Relaxed structures from a DFT study of Tl on Si's site at the single Shockley stacking fault (4,2) on (0001) in SiC (P63mc)

They can include metastable forms and reference structures, such as a clean host or a free molecule. Learned potentials proposed many of the starting structures, and made any amorphous part.

A guest at one site (C144Si143Tl, charge -1), relaxed in r2SCAN:
288
Lattice="9.2357 -5.3322 0 0 10.6644 0 -1.5393 -0.8887 30.214" pbc="T T T"
Si 4.617 -2.667 0.007
Si 7.696 -2.666 0.006
Si 0.001 0 0.006
Si 3.079 0 0.006
Si 6.157 0 0.007
Si 1.54 2.665 0.006
Si 4.619 2.666 0.006
Si 7.698 2.666 0.007
Si 0 5.331 0.007
Si 3.079 5.331 0.007
Si 6.158 5.333 0.007
Si 1.54 7.997 0.006
C 4.618 -2.667 1.901
C 7.697 -2.666 1.9
C 0.001 -0.001 1.9
C 3.079 -0.001 1.9
C 6.157 0 1.901
C 1.54 2.666 1.9
C 4.619 2.666 1.9
C 7.697 2.666 1.901
C 0 5.331 1.901
C 3.079 5.331 1.901
C 6.158 5.332 1.901
C 1.54 7.997 1.9
Si 6.157 -3.555 2.522
Si 1.54 -0.889 2.522
Si 4.618 -0.889 2.522
Si 7.697 -0.889 2.522
Si 0 1.777 2.522
Si 3.079 1.777 2.522
Si 6.158 1.777 2.522
Si 1.54 4.443 2.522
Si 4.619 4.443 2.522
Si 7.697 4.443 2.522
Si 0.001 7.109 2.522
Si 3.079 7.109 2.522
C 6.158 -3.555 4.409
C 1.54 -0.889 4.409
C 4.618 -0.889 4.409
C 7.697 -0.889 4.409
C 0 1.777 4.409
C 3.079 1.777 4.409
C 6.158 1.777 4.409
C 1.54 4.443 4.409
C 4.618 4.443 4.409
C 7.697 4.443 4.409
C 0.001 7.109 4.409
C 3.079 7.109 4.409
Si 7.697 -4.444 5.035
Si 3.079 -1.778 5.035
Si 6.157 -1.778 5.035
Si 1.54 0.888 5.035
Si 4.618 0.888 5.035
Si 7.697 0.888 5.035
Si 0 3.554 5.035
Si 3.079 3.554 5.035
Si 6.158 3.554 5.035
Si 1.54 6.22 5.035
Si 4.618 6.22 5.035
Si 0.001 8.886 5.035
C 7.697 -4.444 6.92
C 3.079 -1.778 6.92
C 6.158 -1.778 6.92
C 1.54 0.888 6.919
C 4.618 0.888 6.92
C 7.697 0.888 6.92
C 0 3.554 6.92
C 3.079 3.554 6.92
C 6.158 3.554 6.92
C 1.54 6.22 6.92
C 4.618 6.22 6.92
C 0.001 8.886 6.92
Si 4.618 -2.667 7.552
Si 7.697 -2.667 7.552
Si 0 -0.001 7.552
Si 3.079 -0.001 7.552
Si 6.158 -0.001 7.552
Si 1.54 2.665 7.552
Si 4.618 2.666 7.552
Si 7.697 2.666 7.552
Si 0 5.331 7.552
Si 3.079 5.332 7.552
Si 6.158 5.332 7.552
Si 1.54 7.998 7.552
C 4.618 -2.667 9.441
C 7.697 -2.667 9.44
C 0 -0.001 9.441
C 3.079 -0.001 9.44
C 6.158 -0.001 9.44
C 1.539 2.665 9.44
C 4.618 2.665 9.441
C 7.697 2.666 9.441
C 0 5.331 9.441
C 3.079 5.332 9.44
C 6.158 5.331 9.44
C 1.54 7.998 9.44
Si 7.697 -4.444 10.07
Si 3.079 -1.778 10.069
Si 6.158 -1.778 10.068
Si 1.54 0.888 10.07
Si 4.618 0.888 10.068
Si 7.697 0.889 10.068
Si 0 3.554 10.069
Si 3.078 3.554 10.068
Si 6.158 3.554 10.069
Si 1.54 6.221 10.068
Si 4.619 6.22 10.068
Si 0 8.887 10.07
C 6.159 -1.778 11.948
C 4.617 0.887 11.948
C 7.696 0.889 11.948
C 3.078 3.554 11.948
C 1.54 6.222 11.948
C 4.619 6.219 11.948
C 7.697 -4.444 11.951
C 3.079 -1.778 11.95
C 1.539 0.888 11.951
C 0 3.554 11.95
C 6.158 3.554 11.95
C 0 8.887 11.951
Si 6.158 -3.556 12.582
Si 1.539 -0.889 12.585
Si 4.62 -0.891 12.58
Si 7.697 -0.887 12.58
Si 0 1.776 12.585
Si 3.079 1.777 12.582
Si 6.155 1.776 12.58
Si 1.539 4.445 12.58
Si 4.616 4.441 12.58
Si 7.698 4.443 12.585
Si 0 7.109 12.582
Si 3.081 7.108 12.58
C 6.158 -3.556 14.461
C 1.54 -0.889 14.465
C 4.623 -0.893 14.458
C 7.698 -0.884 14.458
C 0 1.777 14.465
C 3.078 1.776 14.461
C 6.153 1.775 14.458
C 1.539 4.448 14.458
C 4.614 4.439 14.458
C 7.697 4.443 14.465
C 0 7.11 14.461
C 3.084 7.107 14.458
Si 4.621 -2.668 15.097
Si 7.697 -2.659 15.089
Si 0 -0.001 15.111
Si 3.085 -0.005 15.089
Si 6.158 -0.001 15.094
Si 1.539 2.673 15.089
Si 4.616 2.664 15.097
Si 7.69 2.662 15.089
Si 0 5.334 15.097
Si 3.079 5.332 15.094
Si 6.151 5.327 15.089
Si 1.546 7.994 15.089
C 4.62 -2.668 16.981
C 7.695 -2.65 16.959
C 0.001 -0.001 17
C 3.094 -0.007 16.959
C 6.158 -0.001 16.974
C 1.542 2.682 16.959
C 4.617 2.664 16.981
C 7.684 2.655 16.959
C 0 5.334 16.981
C 3.079 5.332 16.974
C 6.142 5.325 16.959
C 1.553 7.988 16.959
Si 7.663 -4.424 17.596
Si 3.077 -1.777 17.612
Si 6.155 -1.773 17.62
Si 1.574 0.908 17.596
Si 4.624 0.887 17.62
Si 7.693 0.883 17.62
Si 0.001 3.552 17.612
Si 3.081 3.559 17.62
Si 6.159 3.555 17.612
Si 1.543 6.216 17.619
Si 4.612 6.22 17.62
Si 0 8.847 17.596
C 7.473 -4.315 19.417
C 1.764 1.017 19.417
C 0.001 8.628 19.417
C 3.07 -1.773 19.508
C 6.13 -1.747 19.514
C 7.684 0.849 19.514
C 4.659 0.897 19.514
C 0.001 3.544 19.508
C 3.107 3.585 19.514
C 6.166 3.559 19.508
C 1.553 6.181 19.514
C 4.578 6.229 19.514
Si 4.608 -2.661 20.133
Si 7.662 -2.643 20.125
Si 3.117 0.018 20.125
Si 6.158 -0.001 20.14
Si 7.694 2.624 20.125
Si 1.575 2.689 20.125
Si 4.628 2.671 20.133
Si 0 5.32 20.133
Si 3.079 5.332 20.14
Si 6.12 5.35 20.125
Si 1.543 7.956 20.125
Tl 0 -0.001 20.177
C 4.617 -2.666 22.031
C 7.697 -2.668 22.032
C 3.078 0 22.032
C 6.158 -0.001 22.036
C 1.539 2.664 22.032
C 4.62 2.667 22.031
C 7.698 2.667 22.032
C 0.001 5.33 22.031
C 3.079 5.332 22.036
C 6.159 5.332 22.032
C 1.539 7.999 22.032
C 0.001 -0.001 22.339
Si 6.159 -3.556 22.661
Si 1.552 -0.896 22.715
Si 4.617 -0.887 22.66
Si 7.696 -0.892 22.66
Si 0.001 1.79 22.715
Si 3.078 1.776 22.661
Si 6.16 1.777 22.66
Si 1.541 4.44 22.66
Si 4.62 4.445 22.66
Si 7.685 4.436 22.715
Si 0.001 7.111 22.661
Si 3.076 7.11 22.66
C 6.16 -3.557 24.567
C 1.565 -0.904 24.608
C 4.622 -0.89 24.563
C 7.696 -0.886 24.563
C 0.001 1.806 24.608
C 3.076 1.775 24.567
C 6.155 1.775 24.563
C 1.54 4.446 24.563
C 4.615 4.442 24.563
C 7.671 4.428 24.608
C 0.001 7.112 24.567
C 3.082 7.107 24.563
Si 4.62 -2.668 25.182
Si 7.694 -2.658 25.198
Si 0.001 -0.001 25.179
Si 3.087 -0.002 25.198
Si 6.158 -0.001 25.181
Si 1.542 2.674 25.198
Si 4.617 2.665 25.182
Si 7.691 2.659 25.198
Si 0 5.334 25.182
Si 3.079 5.332 25.181
Si 6.149 5.33 25.198
Si 1.546 7.992 25.198
C 4.617 -2.666 27.078
C 7.691 -2.663 27.089
C 0 -0.001 27.081
C 3.085 0.003 27.089
C 6.158 -0.001 27.078
C 1.545 2.669 27.089
C 4.62 2.666 27.078
C 7.697 2.659 27.089
C 0 5.33 27.078
C 3.079 5.332 27.078
C 6.152 5.335 27.089
C 1.54 7.991 27.089
Si 7.696 -4.444 27.702
Si 3.079 -1.778 27.702
Si 6.154 -1.777 27.703
Si 1.54 0.888 27.702
Si 4.621 0.89 27.703
Si 7.697 0.885 27.703
Si 0 3.554 27.702
Si 3.082 3.556 27.703
Si 6.158 3.554 27.702
Si 1.539 6.217 27.703
Si 4.615 6.222 27.703
Si 0 8.886 27.702
C 7.696 -4.444 29.594
C 3.079 -1.778 29.594
C 6.156 -1.777 29.594
C 1.54 0.888 29.594
C 4.62 0.889 29.594
C 7.697 0.886 29.594
C 0 3.554 29.594
C 3.081 3.555 29.594
C 6.158 3.554 29.594
C 1.54 6.218 29.594
C 4.616 6.222 29.594
C 0 8.886 29.594

A guest at one site (C144Si143Tl, charge -1), relaxed in r2SCAN:
288
Lattice="9.2357 -5.3322 0 0 10.6644 0 -1.5393 -0.8887 30.214" pbc="T T T"
Si 7.69 -2.667 -0.003
Si 9.233 0.005 -0.003
Si 7.702 2.665 -0.003
Si 6.159 5.337 -0.003
Si 1.536 7.993 -0.003
Si 4.621 7.993 -0.003
C 3.078 -0.258 1.794
C 1.316 2.795 1.794
C 4.841 2.795 1.794
C 4.631 -2.705 1.891
C 7.656 -2.658 1.891
C 0.009 0.005 1.884
C 6.148 0.005 1.884
C 7.737 2.674 1.891
C 3.078 5.322 1.884
C -0.027 5.363 1.891
C 6.184 5.363 1.891
C 1.526 7.959 1.891
Si 6.157 -3.555 2.519
Si 1.536 -0.93 2.502
Si 4.621 -0.93 2.502
Si 7.686 -0.883 2.51
Si -0.038 1.795 2.502
Si 6.195 1.795 2.502
Si 7.706 4.449 2.51
Si 1.505 4.467 2.502
Si 4.652 4.467 2.502
Si 0 7.109 2.519
Si 3.078 7.098 2.51
Tl 3.078 1.777 2.558
C 6.157 -3.555 4.416
C 1.54 -0.887 4.41
C 4.617 -0.887 4.41
C 7.695 -0.888 4.408
C 0.001 1.777 4.41
C 6.155 1.777 4.41
C 1.54 4.442 4.41
C 4.616 4.442 4.41
C 7.698 4.444 4.408
C 0 7.109 4.416
C 3.078 7.108 4.408
C 3.078 1.777 4.718
Si 7.698 -4.443 5.034
Si 3.078 -1.776 5.031
Si 6.155 -1.776 5.034
Si 7.694 0.889 5.034
Si 0.001 3.554 5.031
Si 6.155 3.554 5.031
Si 1.54 6.219 5.034
Si 4.617 6.219 5.034
Si 0.001 8.889 5.034
Si 1.529 0.883 5.089
Si 4.628 0.883 5.089
Si 3.078 3.567 5.089
C 7.694 -4.447 6.933
C 3.078 -1.776 6.931
C 6.161 -1.778 6.933
C 7.698 0.885 6.933
C 0.001 3.554 6.931
C 6.156 3.554 6.931
C 1.541 6.224 6.933
C 4.616 6.224 6.933
C -0.004 8.887 6.933
C 1.515 0.875 6.978
C 4.642 0.875 6.978
C 3.078 3.582 6.978
Si 4.619 -2.663 7.557
Si 7.698 -2.669 7.557
Si -0.012 -0.007 7.579
Si 3.078 -0.001 7.57
Si 6.169 -0.007 7.579
Si 1.538 2.666 7.57
Si 4.619 2.666 7.57
Si 7.695 2.663 7.557
Si 0.003 5.332 7.557
Si 3.078 5.346 7.579
Si 6.154 5.332 7.557
Si 1.537 8.001 7.557
C 4.619 -2.664 9.458
C 7.698 -2.669 9.458
C -0.009 -0.005 9.473
C 3.078 -0.002 9.467
C 6.166 -0.005 9.473
C 1.538 2.667 9.467
C 4.619 2.667 9.467
C 7.695 2.664 9.458
C 0.003 5.332 9.458
C 3.078 5.342 9.473
C 6.154 5.332 9.458
C 1.538 8 9.458
Si 7.692 -4.445 10.082
Si 3.078 -1.778 10.079
Si 6.16 -1.78 10.082
Si 1.536 0.887 10.081
Si 4.621 0.887 10.081
Si 7.7 0.887 10.082
Si 0 3.555 10.079
Si 3.078 3.558 10.081
Si 6.157 3.555 10.079
Si 1.538 6.225 10.082
Si 4.619 6.225 10.082
Si -0.003 8.884 10.082
C 7.694 -4.443 11.973
C 3.079 -1.779 11.971
C 6.157 -1.78 11.973
C 1.539 0.888 11.972
C 4.619 0.888 11.972
C 7.698 0.889 11.973
C -0.001 3.555 11.971
C 3.079 3.556 11.972
C 6.158 3.555 11.971
C 1.538 6.222 11.973
C 4.619 6.222 11.973
C 0 8.885 11.973
Si 6.157 -3.555 12.597
Si 1.539 -0.889 12.593
Si 4.618 -0.889 12.593
Si 7.696 -0.889 12.594
Si -0.001 1.777 12.593
Si 3.079 1.777 12.593
Si 6.158 1.777 12.593
Si 1.539 4.444 12.593
Si 4.618 4.444 12.593
Si 7.696 4.443 12.594
Si 0 7.109 12.597
Si 3.079 7.109 12.594
C 6.157 -3.555 14.485
C 1.539 -0.889 14.483
C 4.618 -0.889 14.483
C 7.696 -0.889 14.484
C 0 1.777 14.483
C 3.079 1.777 14.483
C 6.157 1.777 14.483
C 1.539 4.443 14.483
C 4.618 4.443 14.483
C 7.697 4.443 14.484
C 0 7.109 14.485
C 3.079 7.109 14.484
Si 4.618 -2.666 15.107
Si 7.697 -2.666 15.107
Si 0 0 15.106
Si 3.079 0 15.106
Si 6.157 0 15.106
Si 1.539 2.666 15.106
Si 4.618 2.666 15.106
Si 7.696 2.666 15.107
Si 0 5.332 15.107
Si 3.079 5.332 15.106
Si 6.157 5.332 15.107
Si 1.539 7.998 15.107
C 4.618 -2.666 16.994
C 7.697 -2.666 16.994
C 0 0 16.993
C 3.079 0 16.993
C 6.157 0 16.993
C 1.539 2.666 16.993
C 4.618 2.666 16.993
C 7.696 2.666 16.994
C 0 5.332 16.994
C 3.079 5.332 16.993
C 6.157 5.332 16.994
C 1.539 7.998 16.994
Si 7.697 -4.444 17.624
Si 3.079 -1.777 17.624
Si 6.157 -1.778 17.624
Si 1.539 0.888 17.624
Si 4.618 0.888 17.623
Si 7.696 0.888 17.624
Si 0 3.554 17.624
Si 3.079 3.554 17.623
Si 6.157 3.554 17.624
Si 1.539 6.221 17.624
Si 4.618 6.221 17.624
Si 0 8.887 17.624
C 7.697 -4.444 19.514
C 3.079 -1.777 19.514
C 6.157 -1.778 19.514
C 1.539 0.888 19.514
C 4.618 0.888 19.514
C 7.696 0.888 19.514
C 0 3.554 19.514
C 3.078 3.554 19.514
C 6.157 3.554 19.514
C 1.539 6.221 19.514
C 4.618 6.221 19.514
C 0 8.887 19.514
Si 4.618 -2.666 20.139
Si 7.697 -2.667 20.139
Si 0 0 20.14
Si 3.079 0 20.14
Si 6.157 0 20.139
Si 1.539 2.666 20.14
Si 4.618 2.666 20.139
Si 7.696 2.666 20.139
Si 0 5.332 20.139
Si 3.078 5.332 20.139
Si 6.157 5.332 20.139
Si 1.539 7.998 20.139
C 4.618 -2.666 22.021
C 7.697 -2.667 22.021
C 0 0 22.022
C 3.078 0 22.022
C 6.157 -0.001 22.021
C 1.539 2.666 22.022
C 4.617 2.665 22.021
C 7.696 2.666 22.021
C 0 5.332 22.021
C 3.078 5.332 22.021
C 6.157 5.332 22.021
C 1.539 7.999 22.021
Si 6.158 -3.555 22.656
Si 1.539 -0.889 22.658
Si 4.618 -0.889 22.657
Si 7.697 -0.889 22.656
Si 0 1.777 22.658
Si 3.078 1.777 22.658
Si 6.157 1.777 22.656
Si 1.539 4.443 22.657
Si 4.617 4.443 22.656
Si 7.697 4.443 22.657
Si 0 7.11 22.656
Si 3.079 7.11 22.656
C 6.158 -3.556 24.542
C 1.539 -0.889 24.544
C 4.618 -0.889 24.544
C 7.698 -0.889 24.542
C 0 1.777 24.544
C 3.078 1.777 24.544
C 6.156 1.776 24.542
C 1.539 4.443 24.544
C 4.616 4.443 24.542
C 7.696 4.443 24.544
C 0 7.111 24.542
C 3.079 7.111 24.542
Si 4.62 -2.667 25.171
Si 7.696 -2.666 25.173
Si 0.001 0 25.176
Si 3.078 0 25.176
Si 6.159 -0.002 25.171
Si 1.539 2.665 25.176
Si 4.618 2.666 25.173
Si 7.694 2.665 25.171
Si 0 5.334 25.171
Si 3.078 5.334 25.171
Si 6.155 5.33 25.171
Si 1.539 7.998 25.173
C 4.623 -2.668 27.049
C 6.161 -0.004 27.049
C 7.691 2.664 27.049
C 0.001 5.337 27.049
C 3.078 5.337 27.049
C 6.153 5.329 27.049
C 7.697 -2.667 27.053
C 0 0 27.056
C 3.079 0 27.056
C 1.539 2.666 27.056
C 4.617 2.665 27.053
C 1.539 7.999 27.053
Si 7.69 -4.448 27.681
Si 3.085 -1.781 27.681
Si 6.159 -1.779 27.689
Si 1.539 0.888 27.703
Si 4.624 0.884 27.681
Si 7.696 0.888 27.686
Si 0 3.562 27.681
Si 3.078 3.562 27.681
Si 6.155 3.553 27.689
Si 1.539 6.224 27.689
Si 4.618 6.221 27.686
Si -0.007 8.883 27.681
C 7.681 -4.45 29.55
C 3.092 -1.788 29.55
C 6.159 -1.779 29.572
C 1.539 0.888 29.591
C 4.633 0.882 29.55
C 7.696 0.888 29.566
C -0.002 3.571 29.55
C 3.081 3.571 29.55
C 6.155 3.554 29.572
C 1.539 6.223 29.572
C 4.618 6.221 29.566
C -0.013 8.877 29.55
Si -1.538 -0.888 30.203
Si 1.539 -0.928 30.187
Si 4.616 -0.888 30.203
Si -0.034 1.797 30.187
Si 3.113 1.797 30.187
Si 1.539 4.441 30.203

A guest at one site (C144Si143Tl, charge -1), relaxed in r2SCAN:
288
Lattice="9.2357 -5.3322 0 0 10.6644 0 -1.5393 -0.8887 30.214" pbc="T T T"
Tl 0 0.001 0.004
C 4.622 -2.668 1.896
C 7.703 -2.664 1.895
C 3.077 -0.006 1.895
C 6.157 0 1.899
C 1.533 2.668 1.895
C 4.614 2.664 1.896
C 7.692 2.671 1.895
C 0 5.337 1.896
C 3.079 5.333 1.899
C 6.159 5.326 1.895
C 1.544 8.003 1.895
C 0 0 2.177
Si 6.165 -3.558 2.51
Si 4.618 -0.89 2.518
Si 7.699 -0.888 2.518
Si 3.072 1.774 2.51
Si 6.156 1.779 2.518
Si 1.538 4.444 2.518
Si 4.619 4.442 2.518
Si 0 7.118 2.51
Si 3.08 7.112 2.518
Si 1.548 -0.893 2.572
Si 0 1.787 2.572
Si 7.689 4.439 2.572
C 6.161 -3.556 4.412
C 4.621 -0.892 4.417
C 7.698 -0.884 4.417
C 3.075 1.776 4.412
C 6.153 1.777 4.417
C 1.538 4.448 4.417
C 4.615 4.44 4.417
C 0 7.114 4.412
C 3.083 7.109 4.417
C 1.562 -0.901 4.461
C 0 1.803 4.461
C 7.675 4.431 4.461
Si 7.696 -4.443 5.05
Si 6.161 -1.778 5.034
Si 1.54 0.889 5.05
Si 4.615 0.886 5.034
Si 7.696 0.893 5.034
Si 3.075 3.554 5.034
Si 1.54 6.225 5.034
Si 4.621 6.219 5.034
Si 0 8.887 5.05
Si 3.09 -1.784 5.057
Si 6.146 3.549 5.057
Si 0 3.568 5.057
C 7.695 -4.442 6.942
C 3.088 -1.782 6.946
C 6.16 -1.778 6.931
C 1.541 0.89 6.942
C 4.616 0.888 6.931
C 7.696 0.891 6.931
C 0 3.565 6.946
C 3.077 3.554 6.931
C 6.149 3.55 6.946
C 1.54 6.224 6.931
C 4.62 6.22 6.931
C 0 8.886 6.942
Si 4.624 -2.669 7.563
Si 7.698 -2.663 7.563
Si 0 0 7.563
Si 3.08 -0.002 7.563
Si 6.158 0 7.556
Si 1.539 2.669 7.563
Si 4.613 2.663 7.563
Si 7.694 2.666 7.563
Si 0 5.339 7.563
Si 3.079 5.333 7.556
Si 6.156 5.33 7.563
Si 1.542 7.998 7.563
C 4.621 -2.667 9.459
C 7.697 -2.665 9.459
C 0 0 9.459
C 3.08 0 9.459
C 6.158 0 9.455
C 1.539 2.668 9.459
C 4.615 2.665 9.459
C 7.696 2.666 9.459
C 0 5.336 9.459
C 3.079 5.333 9.455
C 6.157 5.332 9.459
C 1.541 7.998 9.459
Si 7.697 -4.443 10.078
Si 3.081 -1.778 10.077
Si 6.158 -1.777 10.078
Si 1.54 0.889 10.078
Si 4.618 0.888 10.078
Si 7.696 0.89 10.078
Si 0 3.557 10.077
Si 3.078 3.556 10.078
Si 6.156 3.554 10.077
Si 1.54 6.222 10.078
Si 4.618 6.22 10.078
Si 0 8.887 10.078
C 7.697 -4.443 11.967
C 3.08 -1.777 11.967
C 6.158 -1.776 11.967
C 1.54 0.889 11.967
C 4.619 0.889 11.967
C 7.696 0.889 11.967
C 0 3.556 11.967
C 3.079 3.556 11.967
C 6.157 3.555 11.967
C 1.54 6.221 11.967
C 4.618 6.221 11.967
C 0 8.887 11.967
Si 6.157 -3.554 12.591
Si 1.54 -0.888 12.591
Si 4.618 -0.888 12.591
Si 7.697 -0.888 12.591
Si 0 1.778 12.591
Si 3.079 1.778 12.591
Si 6.157 1.778 12.591
Si 1.54 4.444 12.591
Si 4.618 4.444 12.591
Si 7.697 4.444 12.591
Si 0 7.11 12.591
Si 3.079 7.11 12.591
C 6.158 -3.554 14.479
C 1.54 -0.888 14.478
C 4.618 -0.888 14.479
C 7.697 -0.888 14.479
C 0 1.778 14.478
C 3.079 1.778 14.479
C 6.158 1.778 14.479
C 1.54 4.444 14.479
C 4.618 4.444 14.479
C 7.697 4.444 14.479
C 0 7.11 14.479
C 3.079 7.11 14.479
Si 4.618 -2.666 15.104
Si 7.697 -2.666 15.104
Si 0 0 15.104
Si 3.079 0.001 15.104
Si 6.158 0.001 15.104
Si 1.54 2.667 15.104
Si 4.618 2.667 15.104
Si 7.697 2.667 15.104
Si 0 5.333 15.104
Si 3.079 5.333 15.104
Si 6.158 5.333 15.104
Si 1.54 7.999 15.104
C 4.618 -2.666 16.989
C 7.697 -2.666 16.989
C 0 0 16.989
C 3.079 0.001 16.989
C 6.158 0.001 16.989
C 1.54 2.667 16.989
C 4.618 2.667 16.989
C 7.697 2.667 16.989
C 0 5.333 16.989
C 3.079 5.333 16.989
C 6.158 5.333 16.989
C 1.54 7.999 16.989
Si 7.697 -4.443 17.622
Si 3.079 -1.777 17.621
Si 6.158 -1.777 17.621
Si 1.54 0.889 17.622
Si 4.618 0.889 17.621
Si 7.697 0.889 17.622
Si 0 3.555 17.621
Si 3.079 3.555 17.621
Si 6.157 3.555 17.622
Si 1.54 6.222 17.621
Si 4.618 6.221 17.622
Si 0.001 8.888 17.622
C 7.697 -4.443 19.511
C 3.079 -1.777 19.51
C 6.158 -1.776 19.51
C 1.54 0.889 19.511
C 4.618 0.889 19.51
C 7.697 0.889 19.511
C 0 3.556 19.51
C 3.079 3.555 19.51
C 6.157 3.555 19.511
C 1.54 6.222 19.51
C 4.618 6.221 19.511
C 0.001 8.887 19.511
Si 4.619 -2.665 20.137
Si 7.697 -2.665 20.139
Si 0 0 20.139
Si 3.079 0 20.137
Si 6.157 0.001 20.137
Si 1.539 2.667 20.137
Si 4.618 2.666 20.139
Si 7.697 2.667 20.139
Si 0.001 5.333 20.137
Si 3.079 5.332 20.137
Si 6.158 5.333 20.139
Si 1.54 7.999 20.139
C 4.62 -2.665 22.017
C 7.697 -2.664 22.019
C 0 0 22.019
C 3.079 -0.001 22.017
C 6.156 0.002 22.017
C 1.538 2.667 22.017
C 4.617 2.666 22.019
C 7.697 2.667 22.019
C 0.002 5.334 22.017
C 3.079 5.331 22.017
C 6.158 5.333 22.019
C 1.541 7.998 22.019
Si 6.158 -3.554 22.656
Si 1.54 -0.888 22.656
Si 4.618 -0.888 22.657
Si 7.697 -0.883 22.652
Si 0 1.778 22.656
Si 3.075 1.775 22.652
Si 6.157 1.778 22.656
Si 1.54 4.444 22.657
Si 4.618 4.444 22.656
Si 7.697 4.444 22.659
Si 0.001 7.11 22.656
Si 3.083 7.108 22.652
C 6.16 -3.554 24.541
C 1.539 -0.891 24.541
C 4.618 -0.888 24.546
C 7.697 -0.876 24.534
C -0.002 1.779 24.541
C 3.069 1.772 24.534
C 6.156 1.78 24.541
C 1.54 4.444 24.546
C 4.619 4.442 24.541
C 7.697 4.444 24.545
C 0.002 7.112 24.541
C 3.089 7.104 24.534
Si 4.623 -2.668 25.176
Si 7.697 -2.65 25.16
Si 0 0 25.179
Si 3.075 -0.002 25.176
Si 6.157 0.006 25.176
Si 1.535 2.664 25.176
Si 4.605 2.659 25.16
Si 7.697 2.667 25.179
Si 0.001 5.338 25.176
Si 3.083 5.33 25.176
Si 6.158 5.332 25.179
Si 1.553 7.991 25.16
C 7.697 -2.634 27.022
C 4.591 2.651 27.022
C 1.567 7.983 27.022
C 4.627 -2.668 27.059
C -0.002 -0.001 27.059
C 3.072 -0.006 27.059
C 6.155 0.01 27.059
C 1.53 2.664 27.059
C 7.697 2.669 27.059
C 0.003 5.342 27.059
C 3.086 5.326 27.059
C 6.16 5.331 27.059
Si 7.697 -4.402 27.669
Si 3.087 -1.785 27.69
Si 6.161 -1.765 27.69
Si 1.532 0.885 27.696
Si 4.607 0.886 27.69
Si 7.697 0.898 27.696
Si 3.071 3.547 27.69
Si 6.122 3.535 27.669
Si -0.003 3.567 27.69
Si 1.551 6.219 27.69
Si 4.626 6.217 27.696
Si 0.036 8.867 27.669
C 7.697 -4.184 29.484
C 5.933 3.426 29.484
C 0.225 8.758 29.484
C 3.121 -1.791 29.579
C 6.148 -1.734 29.579
C 1.527 0.882 29.583
C 4.585 0.86 29.579
C 7.697 0.903 29.583
C 3.037 3.542 29.579
C 0.01 3.598 29.579
C 1.572 6.192 29.579
C 4.631 6.214 29.583
Si 3.093 -3.563 30.208
Si 6.16 -3.508 30.199
Si 1.579 -0.914 30.199
Si 4.618 -0.888 30.209
Si -0.002 1.824 30.199
Si 3.064 1.77 30.208
Si 6.116 1.757 30.199
Si 1.54 4.444 30.209
Si 4.579 4.419 30.199
Si -1.539 4.461 30.208
Si 0.042 7.089 30.199
